Relaxed surfaces of CaTe2O5 (P21/c)

Miller indices refer to the conventional cell with roughly a = 9.5 Å, b = 5.7 Å, c = 11.1 Å, beta = 114.7°. A slab's termination, or an adsorbate's site, needn't be the most stable one. Unless it was free, the lattice is the bulk crystal's, which may come from another functional.

A (100) slab (8 Ca, 40 O and 16 Te atoms), relaxed in r2SCAN:
64
Lattice="5.7347 0 0 0 11.0935 0 0 0 31.8312" pbc="T T F"
O 0.977 4.481 7.67
O 1.89 10.028 7.67
Te 5.17 4.145 8.544
Te 3.432 9.692 8.544
Te 1.759 1.497 9.368
Te 1.108 7.044 9.368
O 3.427 0.194 9.624
O 5.175 5.741 9.624
O 0.128 2.944 9.867
O 2.739 8.491 9.867
O 2.818 2.614 10.409
O 0.049 8.161 10.409
O 0.866 0.508 10.649
O 2.001 6.055 10.649
Ca 4.578 1.458 11.422
Ca 4.024 7.004 11.422
Ca 1.758 4.086 11.828
Ca 1.11 9.632 11.828
O 3.711 5.059 12.644
O 4.891 10.606 12.644
O 5.685 2.936 12.799
O 2.917 8.483 12.799
O 3.006 2.516 13.373
O 5.596 8.063 13.373
O 0.538 5.347 13.574
O 2.329 10.894 13.574
Te 4.727 4.123 13.87
Te 3.875 9.669 13.87
Te 2.043 1.502 14.62
Te 0.824 7.049 14.62
O 3.466 0.881 15.731
O 5.136 6.428 15.731
O 2.268 3.087 16.1
O 0.599 8.634 16.1
Te 3.692 2.466 17.211
Te 4.91 8.013 17.211
Te 1.86 5.393 17.961
Te 1.007 10.939 17.961
O 3.405 4.168 18.257
O 5.197 9.715 18.257
O 2.729 1.453 18.458
O 0.138 7 18.458
O 0.049 1.032 19.033
O 2.818 6.579 19.033
O 0.844 4.456 19.187
O 2.024 10.003 19.187
Ca 4.625 5.43 20.003
Ca 3.977 10.976 20.003
Ca 1.157 2.511 20.41
Ca 1.71 8.058 20.41
O 4.869 3.461 21.182
O 3.733 9.007 21.182
O 2.917 1.355 21.422
O 5.685 6.902 21.422
O 5.606 1.025 21.964
O 2.996 6.571 21.964
O 2.307 3.774 22.208
O 0.56 9.321 22.208
Te 3.976 2.471 22.463
Te 4.626 8.018 22.463
Te 2.303 5.37 23.288
Te 0.565 10.917 23.288
O 3.845 5.034 24.162
O 4.757 10.581 24.162

A (011) slab (12 Ca, 60 O and 24 Te atoms), relaxed in r2SCAN:
96
Lattice="9.4679 0 0 -4.6501 11.59 0 0 0 29.4111" pbc="T T F"
O -0.493 1.723 7.647
Te 8.065 0.139 7.819
O 4.726 10.508 8.219
Ca -1.569 6.953 8.314
O -1.482 9.168 8.291
O 7.234 4.758 8.375
O 5.324 0.916 8.837
O 0.396 5.799 8.818
O 5.552 6.693 8.793
Te 3.351 1.737 9.048
Ca -0.443 3.504 9.03
Te 3.789 7.756 9.021
O 2.697 0.055 9.521
Te 5.715 4.823 9.459
O 1.791 8.278 9.565
O 7.747 0.328 9.75
O 1.727 2.631 9.812
O 3.119 6.126 9.756
Te -0.869 9.757 9.916
Te 1.079 6.665 10.317
O 6.884 2.877 10.354
O -0.679 7.706 10.427
Ca -4.148 10.913 10.473
Te 6.108 1.188 10.558
O 4.462 8.543 10.583
O 4.192 2.186 10.702
O 6.425 5.462 11.046
O -2.328 9.636 11.086
O 0.002 3.917 11.263
Te 1.449 2.863 11.788
O 0.704 1.178 11.92
Ca -2.745 7.574 11.934
Ca 7.565 4.028 12.518
O 4.149 10.437 12.48
Te 3.391 8.764 12.664
O 4.826 7.705 13.211
O 7.162 1.871 13.332
O -1.589 6.147 13.365
O 0.703 9.672 13.717
O 5.459 3.784 13.766
Ca 9.037 0.645 13.912
O 0.339 3.055 13.858
Te 3.781 4.874 14.021
Te -1.312 10.482 13.962
O -1.994 8.737 14.079
Te 5.693 1.93 14.482
O 1.765 5.465 14.615
O 3.146 9.085 14.636
O 3.052 3.288 14.796
O -2.978 11.258 14.775
Te -0.875 6.823 14.929
O 6.812 0.015 15.332
Te 1.037 3.879 15.39
Te 1.48 9.861 15.449
Ca 5.249 8.108 15.499
O -0.642 4.968 15.645
O 4.479 5.698 15.553
O -0.536 10.671 15.694
O 6.407 2.605 16.046
O -2.344 6.881 16.079
O -0.009 1.047 16.2
Te -3.223 11.579 16.747
Ca 6.72 4.724 16.893
O 5.487 9.905 16.931
Ca 7.562 1.179 17.477
O 4.114 7.574 17.491
Te 3.369 5.89 17.623
O 4.816 4.835 18.148
O 2.496 10.706 18.325
O 7.86 3.291 18.365
O 0.626 6.567 18.709
O 0.355 0.21 18.828
Te -1.291 7.565 18.854
Ca 4.316 9.43 18.938
O 5.497 1.046 18.984
Te 3.738 2.087 19.094
O -2.066 5.875 19.057
Te 1.037 10.585 19.495
O 3.091 6.121 19.599
O 1.699 2.627 19.655
O -2.929 8.424 19.661
O 3.027 0.475 19.846
O 2.121 8.697 19.89
Te -0.897 3.93 19.952
Te 1.028 0.997 20.39
Ca 5.261 5.249 20.381
Te 1.467 7.016 20.363
O -0.734 2.06 20.618
O 4.422 2.954 20.593
O -0.507 7.836 20.574
O 7.052 3.995 21.036
Ca 6.387 1.8 21.097
O 1.65 11.174 21.12
O 4.91 9.834 21.192
Te -3.247 8.613 21.592
O 5.31 7.029 21.764

A (110) slab (12 Ca, 60 O and 24 Te atoms), relaxed in r2SCAN:
96
Lattice="11.0935 0 0 3.9687 10.3333 0 0 0 29.2573" pbc="T T F"
Te 6.929 2.26 7.675
O 4.156 6.786 7.945
O 6.58 8.176 8.006
O 5.379 1.317 8.346
Te 2.476 5.868 8.434
O 8.282 1.364 8.62
O 6.714 3.736 8.702
O 12.71 7.502 8.739
O 10.153 8.472 8.675
Ca 8.184 9.499 8.799
Ca 13.587 9.745 8.959
Te 5.467 7.427 9.25
O 2.965 1.021 9.311
O 11.969 4.738 9.448
Te 4.079 2.476 9.582
O 4.442 8.919 9.716
O 10.649 1.218 9.968
Te 9.742 2.829 10.094
O 3.157 5.557 10.186
Te 10.993 7.907 10.194
O 12.149 9.34 10.599
O 7.035 8.824 10.794
Ca 1.469 0.335 10.921
O 5.044 1.914 11.054
O 2.562 2.98 11.131
Te 12.616 4.555 11.221
O 9.685 9.01 11.315
O 8.523 2.457 11.447
Ca 6.986 0.752 11.546
O 10.948 3.455 11.552
O 8.662 6.565 11.648
Te 7.071 5.224 12.224
Te 8.06 8.276 12.248
O 6.455 6.917 12.849
O 4.143 10.054 12.916
O 2.599 0.642 12.976
O 5.341 4.498 13.039
Ca 4.087 2.358 13.159
Te 13.554 8.978 13.236
O 8.566 0.209 13.379
O 6.017 1.172 13.593
Ca 9.625 2.672 13.551
O 8.066 4.67 13.718
O 2.927 4.204 13.985
Te 4.134 5.621 14.13
O 11.974 7.869 14.221
Te 1.404 0.313 14.368
O 11.58 1.907 14.537
O 10.607 4.458 14.721
Te 9.69 6.052 14.889
O 14.182 8.829 15.036
Te 6.96 0.744 15.127
O 8.167 2.161 15.272
O 3.027 1.695 15.539
Ca 1.468 3.693 15.706
O 5.076 5.193 15.664
O 2.528 6.156 15.878
Te 12.602 7.72 16.021
Ca 7.007 4.007 16.098
O 5.753 1.867 16.219
O 8.495 5.723 16.281
O 10.919 6.644 16.341
O 8.607 9.782 16.408
Te 4.022 1.141 17.034
Te 7.002 8.422 17.01
O 6.4 10.133 17.609
O 11.239 2.91 17.705
Ca 4.108 5.613 17.711
O 2.571 3.908 17.81
O 5.377 7.689 17.942
Te 9.571 1.81 18.037
O 8.531 3.385 18.126
O 6.05 4.451 18.204
Ca 9.625 6.03 18.336
O 8.027 7.875 18.464
O 2.914 7.358 18.659
O 7.937 0.808 19.071
Te 4.069 8.792 19.064
Te 12.445 3.537 19.163
O 11.538 5.147 19.289
O 10.62 7.78 19.542
Te 7.014 3.889 19.675
O 10.218 1.627 19.809
O 8.128 5.344 19.946
Te 9.595 9.271 20.007
Ca 12.568 6.954 20.298
Ca 6.878 7.199 20.458
O 13.445 9.197 20.518
O 4.379 2.629 20.555
O 2.811 5.001 20.637
O 4.909 8.226 20.582
Te 8.617 0.498 20.823
O 5.715 5.048 20.911
O 8.483 8.523 21.252
O 10.907 9.912 21.313
Te 4.164 4.105 21.582

A (001) slab (8 Ca, 40 O and 16 Te atoms), relaxed in r2SCAN with the first 40 atoms held:
64
Lattice="5.7347 0 0 0 9.4679 0 0 0 35.879" pbc="T T F"
Ca 1.153 9.028 11.791
O 2.743 6.814 11.945
O 0.063 7.153 12.546
Te 3.904 1.445 12.616
Te 1.037 5.698 13.191
O 2.931 9.458 13.261
O 5.61 0.329 13.862
Ca 4.021 7.583 14.016
O 5.228 5.463 14.438
O 0.613 3.041 14.508
O 2.049 6.435 14.55
Te 0.82 1.027 15.322
Te 4.915 3.791 15.521
O 5.122 1.777 16.335
O 3.686 7.851 16.293
O 0.507 8.822 16.405
Ca 1.714 6.703 16.827
O 0.125 4.489 16.981
O 2.804 4.828 17.582
Te 4.698 8.588 17.652
Te 1.831 3.373 18.227
O 5.671 7.133 18.297
O 2.992 7.472 18.898
Ca 4.581 5.258 19.052
O 2.254 0.716 19.544
O 3.374 3.138 19.474
O 0.818 4.11 19.586
Te 2.047 8.17 20.358
Te 3.687 1.466 20.557
O 4.916 5.526 21.329
O 2.361 6.497 21.441
O 3.48 8.92 21.371
Ca 1.153 4.378 21.863
O 2.743 2.164 22.017
O 0.063 2.502 22.618
Te 3.904 6.263 22.688
Te 1.037 1.048 23.263
O 2.931 4.808 23.333
O 5.61 5.147 23.934
Ca 4.021 2.933 24.088
O 2.863 0.021 7.492
Te 1.974 8.048 8.181
O 3.739 2.703 9.01
Ca 4.462 0.558 9.075
O 0.752 8.883 9.316
O 2.441 5.358 9.373
O 3.353 7.862 9.528
Te 2.353 3.29 10.04
Te 3.746 6.079 10.55
O 4.95 0.686 11.289
O 2.428 1.669 11.309
O 3.412 4.179 11.39
O 0.545 7.781 24.488
O 5.295 0.824 24.57
O 2.082 1.807 24.59
Te 0.879 5.882 25.329
Te 5.22 8.671 25.839
O 0.486 4.099 26.351
O 5.308 6.603 26.506
O 3.619 3.077 26.563
Ca 1.595 1.935 26.804
O 0.871 9.258 26.869
Te 4.841 3.913 27.698
O 5.73 2.471 28.387
